Relaxed structures: R-3m KErTe2(0001) on R-3m RbTmO2(0001)

8 cells of KErTe2(0001) on 14 of RbTmO2(0001), with [1-210] along [5-1-40]; the film is strained by +1.7% and +1.7% in the plane and −1.4% along its normal. The learned potential PET-MAD placed the film on the substrate, for up to three pairs of terminations. DFT then relaxed up to 6 Å on each side of the interface, with the rest of the substrate held and the rest of the film rigid, and the same atoms of each slab alone.

The interface (24 Er, 24 K, 84 O, 42 Rb, 48 Te and 42 Tm atoms), relaxed in r2SCAN+rVV10:
264
Lattice="-1.7016 -8.842 0 15.3147 -2.9473 0 0 0 57.6" pbc="T T F"
Rb 1.575 -8.917 7.089
Rb 8.382 -8.917 7.089
Rb -0.126 -5.969 7.089
Rb 6.68 -5.97 7.089
Rb 13.487 -5.97 7.089
Rb 4.979 -3.022 7.089
Rb 11.785 -3.022 7.089
O 10.146 -9.858 8.937
O 1.638 -6.911 8.937
O 8.445 -6.911 8.937
O -0.064 -3.964 8.937
O 6.743 -3.964 8.937
O 13.55 -3.964 8.937
O 5.041 -1.017 8.937
O 6.847 -9.797 9.042
O 13.653 -9.797 9.042
O 5.145 -6.85 9.042
O 11.952 -6.85 9.042
O 3.443 -3.903 9.042
O 10.25 -3.903 9.042
O 1.742 -0.955 9.042
Tm 11.916 -10.801 10.048
Tm 3.408 -7.854 10.048
Tm 10.215 -7.854 10.048
Tm 1.707 -4.907 10.048
Tm 8.513 -4.907 10.048
Tm 0.005 -1.96 10.048
Tm 6.812 -1.96 10.048
Tm -0.013 -7.865 10.196
Tm 6.793 -7.865 10.196
Tm 13.6 -7.865 10.196
Tm 5.092 -4.917 10.196
Tm 11.898 -4.917 10.196
Tm 3.39 -1.97 10.196
Tm 10.197 -1.97 10.196
O 5.067 -8.861 11.287
O 11.873 -8.861 11.287
O 1.724 -8.825 11.34
O 8.53 -8.825 11.34
O 0.022 -5.878 11.34
O 3.365 -5.914 11.287
O 6.829 -5.878 11.34
O 10.172 -5.914 11.287
O 13.635 -5.878 11.34
O 1.664 -2.966 11.287
O 8.47 -2.966 11.287
O 15.277 -2.966 11.287
O 5.127 -2.93 11.34
O 11.934 -2.93 11.34
Rb 6.807 -9.824 13.392
Rb 10.21 -9.824 13.392
Rb 13.613 -9.824 13.392
Rb 1.702 -6.877 13.392
Rb 5.105 -6.877 13.392
Rb 8.508 -6.877 13.392
Rb 11.912 -6.877 13.392
Rb 0 -3.93 13.392
Rb 3.403 -3.93 13.392
Rb 6.807 -3.93 13.392
Rb 10.21 -3.93 13.392
Rb 13.613 -3.93 13.392
Rb 1.702 -0.982 13.392
Rb 5.105 -0.982 13.392
O 11.912 -10.807 15.499
O 0 -7.859 15.499
O 3.403 -7.86 15.499
O 6.807 -7.859 15.499
O 10.21 -7.859 15.499
O 13.613 -7.86 15.499
O 1.702 -4.912 15.499
O 5.105 -4.912 15.499
O 8.508 -4.912 15.499
O 11.912 -4.912 15.499
O 0 -1.965 15.499
O 3.403 -1.965 15.499
O 6.807 -1.965 15.499
O 10.21 -1.965 15.499
Tm 1.702 -8.842 16.622
Tm 5.105 -8.842 16.622
Tm 8.508 -8.842 16.622
Tm 11.912 -8.842 16.622
Tm 0 -5.895 16.622
Tm 3.403 -5.895 16.622
Tm 6.807 -5.895 16.622
Tm 10.21 -5.895 16.622
Tm 13.613 -5.895 16.622
Tm 1.702 -2.947 16.622
Tm 5.105 -2.947 16.622
Tm 8.508 -2.947 16.622
Tm 11.912 -2.947 16.622
Tm 0 0 16.622
O 6.807 -9.824 17.745
O 10.21 -9.824 17.745
O 13.613 -9.824 17.745
O 1.702 -6.877 17.745
O 5.105 -6.877 17.745
O 8.508 -6.877 17.745
O 11.912 -6.877 17.745
O 0 -3.93 17.745
O 3.403 -3.93 17.745
O 6.807 -3.93 17.745
O 10.21 -3.93 17.745
O 13.613 -3.93 17.745
O 1.702 -0.982 17.745
O 5.105 -0.982 17.745
Rb 11.912 -10.807 19.852
Rb 0 -7.859 19.852
Rb 3.403 -7.86 19.852
Rb 6.807 -7.859 19.852
Rb 10.21 -7.859 19.852
Rb 13.613 -7.86 19.852
Rb 1.702 -4.912 19.852
Rb 5.105 -4.912 19.852
Rb 8.508 -4.912 19.852
Rb 11.912 -4.912 19.852
Rb 0 -1.965 19.852
Rb 3.403 -1.965 19.852
Rb 6.807 -1.965 19.852
Rb 10.21 -1.965 19.852
O 8.516 -8.854 21.925
O 6.801 -5.894 21.932
O 10.222 -5.902 21.943
O 8.504 -2.959 21.942
O 5.102 -2.937 21.945
O 13.612 -11.779 21.987
O 1.698 -8.816 21.982
O 5.098 -8.842 21.962
O 11.932 -8.845 21.973
O 0.008 -5.886 22.014
O 3.385 -5.896 21.98
O 13.631 -5.896 21.999
O 11.929 -2.961 21.96
O 1.678 -2.944 21.979
Tm 8.505 -6.882 23.023
Tm 6.827 -9.843 23.09
Tm 10.184 -9.84 23.069
Tm 13.599 -9.811 23.102
Tm 1.713 -6.88 23.118
Tm 5.135 -6.886 23.108
Tm 11.887 -6.88 23.115
Tm 10.19 -3.951 23.095
Tm -0.011 -3.921 23.095
Tm 3.432 -3.923 23.063
Tm 6.818 -3.932 23.056
Tm 13.587 -3.921 23.109
Tm 1.71 -0.956 23.067
Tm 5.14 -0.991 23.087
O 10.215 -1.968 24.14
O 11.923 -10.806 24.245
O 6.835 -7.861 24.157
O 10.204 -7.877 24.166
O 3.428 -7.843 24.243
O 5.096 -4.911 24.177
O 8.491 -4.936 24.173
O 11.904 -4.904 24.195
O 3.39 -1.956 24.158
O 6.807 -1.972 24.189
O -0.003 -7.865 24.266
O 13.6 -7.861 24.261
O 1.721 -4.893 24.275
O 0.008 -1.954 24.282
K 1.822 -2.86 25.908
K 3.533 -5.841 26.027
K 13.614 -11.763 26.075
K 11.302 -9.148 26.128
Rb 8.617 -6.998 26.225
Rb 13.36 -5.883 26.245
Rb 2.352 -9.261 26.28
Rb 5.851 -9.179 26.336
Rb -0.032 -5.863 26.266
Rb 6.734 -4.05 26.296
Rb 10.838 -3.279 26.376
Te 8.399 -9.491 28.979
Te 0.663 -8.023 29.048
Te 12.636 -8.021 29.043
Te 5.01 -6.562 28.99
Te 13.468 -3.562 29.011
Te 9.214 -5.038 29.067
Te 1.537 -3.652 29.058
Te 5.782 -2.095 29.058
Er 10.915 -9.975 30.689
Er 3.256 -8.493 30.694
Er 7.526 -7.039 30.687
Er -0.157 -5.573 30.724
Er 11.769 -5.552 30.685
Er 4.12 -4.099 30.677
Er 8.368 -2.593 30.686
Er 0.702 -1.154 30.687
Te 13.471 -10.473 32.354
Te 5.814 -8.999 32.354
Te 10.068 -7.525 32.354
Te 2.41 -6.051 32.354
Te 14.322 -6.051 32.354
Te 6.665 -4.578 32.354
Te 10.919 -3.104 32.354
Te 3.261 -1.631 32.354
K 8.366 -9.49 34.686
K 0.709 -8.016 34.686
K 12.621 -8.016 34.686
K 4.963 -6.543 34.686
K 9.217 -5.069 34.686
K 1.56 -3.595 34.686
K 13.471 -3.595 34.686
K 5.814 -2.122 34.686
Te 10.919 -9.981 37.018
Te 3.262 -8.508 37.018
Te 7.516 -7.034 37.018
Te -0.142 -5.56 37.018
Te 11.77 -5.56 37.018
Te 4.112 -4.087 37.018
Te 8.366 -2.613 37.018
Te 0.709 -1.139 37.018
Er 13.47 -10.473 38.685
Er 5.812 -9 38.685
Er 10.066 -7.526 38.685
Er 2.409 -6.052 38.685
Er 14.32 -6.052 38.685
Er 6.663 -4.579 38.685
Er 10.917 -3.105 38.685
Er 3.26 -1.631 38.685
Te 8.366 -9.49 40.351
Te 0.709 -8.016 40.351
Te 12.62 -8.016 40.351
Te 4.963 -6.543 40.351
Te 9.217 -5.069 40.351
Te 1.56 -3.595 40.351
Te 13.471 -3.595 40.351
Te 5.814 -2.122 40.351
K 10.919 -9.981 42.683
K 3.261 -8.508 42.683
K 7.516 -7.034 42.683
K -0.142 -5.56 42.683
K 11.77 -5.56 42.683
K 4.112 -4.087 42.683
K 8.366 -2.613 42.683
K 0.709 -1.139 42.683
Te 13.471 -10.473 45.015
Te 5.814 -8.999 45.015
Te 10.068 -7.525 45.015
Te 2.411 -6.051 45.015
Te 14.322 -6.051 45.015
Te 6.665 -4.578 45.015
Te 10.919 -3.104 45.015
Te 3.262 -1.631 45.015
Er 8.353 -9.501 46.708
Er 0.723 -7.998 46.716
Er 12.634 -7.998 46.716
Er 4.95 -6.554 46.708
Er 9.231 -5.051 46.716
Er 1.547 -3.606 46.708
Er 13.458 -3.606 46.708
Er 5.828 -2.103 46.716
Te 10.896 -10.004 48.421
Te 3.28 -8.481 48.417
Te 7.493 -7.057 48.421
Te -0.123 -5.533 48.417
Te 11.788 -5.533 48.417
Te 4.09 -4.109 48.421
Te 8.385 -2.586 48.417
Te 0.686 -1.162 48.421
K 13.48 -10.456 50.395
K 10.077 -7.509 50.395
K 6.674 -4.562 50.395
K 3.27 -1.615 50.395

The strained slab of R-3m KErTe2(0001) alone (24 Er, 24 K and 48 Te atoms), relaxed in r2SCAN+rVV10:
96
Lattice="-1.7016 -8.842 0 15.3147 -2.9473 0 0 0 38.4" pbc="T T F"
K 13.463 -10.482 7.571
K 10.059 -7.535 7.571
K 6.656 -4.587 7.571
K 3.253 -1.64 7.571
Te 8.339 -9.519 9.521
Te 0.733 -7.987 9.533
Te 12.644 -7.987 9.533
Te 4.936 -6.571 9.521
Te 9.241 -5.04 9.533
Te 1.533 -3.624 9.521
Te 13.444 -3.624 9.521
Te 5.838 -2.093 9.533
Er 10.902 -10 11.187
Er 3.276 -8.49 11.211
Er 7.499 -7.053 11.187
Er -0.127 -5.543 11.211
Er 11.784 -5.543 11.211
Er 4.095 -4.106 11.187
Er 8.381 -2.595 11.211
Er 0.692 -1.159 11.187
Te 13.47 -10.472 12.87
Te 5.813 -8.999 12.87
Te 10.067 -7.525 12.87
Te 2.41 -6.051 12.87
Te 14.321 -6.051 12.87
Te 6.664 -4.578 12.87
Te 10.918 -3.104 12.87
Te 3.26 -1.63 12.87
K 8.366 -9.49 15.202
K 0.708 -8.016 15.202
K 12.62 -8.016 15.202
K 4.962 -6.543 15.202
K 9.216 -5.069 15.202
K 1.559 -3.595 15.202
K 13.471 -3.595 15.202
K 5.813 -2.122 15.202
Te 10.918 -9.981 17.534
Te 3.261 -8.507 17.534
Te 7.515 -7.034 17.534
Te -0.142 -5.56 17.534
Te 11.769 -5.56 17.534
Te 4.112 -4.086 17.534
Te 8.366 -2.613 17.534
Te 0.708 -1.139 17.534
Er 13.469 -10.473 19.201
Er 5.811 -8.999 19.201
Er 10.066 -7.526 19.201
Er 2.408 -6.052 19.201
Er 14.32 -6.052 19.201
Er 6.662 -4.579 19.201
Er 10.916 -3.105 19.201
Er 3.259 -1.631 19.201
Te 8.365 -9.49 20.866
Te 0.708 -8.016 20.866
Te 12.619 -8.016 20.866
Te 4.962 -6.543 20.866
Te 9.216 -5.069 20.866
Te 1.559 -3.595 20.866
Te 13.47 -3.595 20.866
Te 5.813 -2.122 20.866
K 10.918 -9.981 23.199
K 3.261 -8.508 23.199
K 7.515 -7.034 23.199
K -0.143 -5.56 23.199
K 11.769 -5.56 23.199
K 4.112 -4.087 23.199
K 8.366 -2.613 23.199
K 0.708 -1.139 23.199
Te 13.471 -10.472 25.531
Te 5.813 -8.999 25.531
Te 10.067 -7.525 25.531
Te 2.41 -6.051 25.531
Te 14.321 -6.051 25.531
Te 6.664 -4.578 25.531
Te 10.918 -3.104 25.531
Te 3.261 -1.63 25.531
Er 8.353 -9.501 27.224
Er 0.722 -7.998 27.232
Er 12.633 -7.998 27.232
Er 4.949 -6.553 27.224
Er 9.23 -5.05 27.232
Er 1.546 -3.606 27.224
Er 13.458 -3.606 27.224
Er 5.827 -2.103 27.232
Te 10.895 -10.004 28.937
Te 3.279 -8.48 28.933
Te 7.492 -7.056 28.937
Te -0.124 -5.533 28.933
Te 11.788 -5.533 28.933
Te 4.089 -4.109 28.937
Te 8.384 -2.586 28.933
Te 0.686 -1.162 28.937
K 13.479 -10.456 30.911
K 10.076 -7.509 30.911
K 6.673 -4.562 30.911
K 3.269 -1.614 30.911
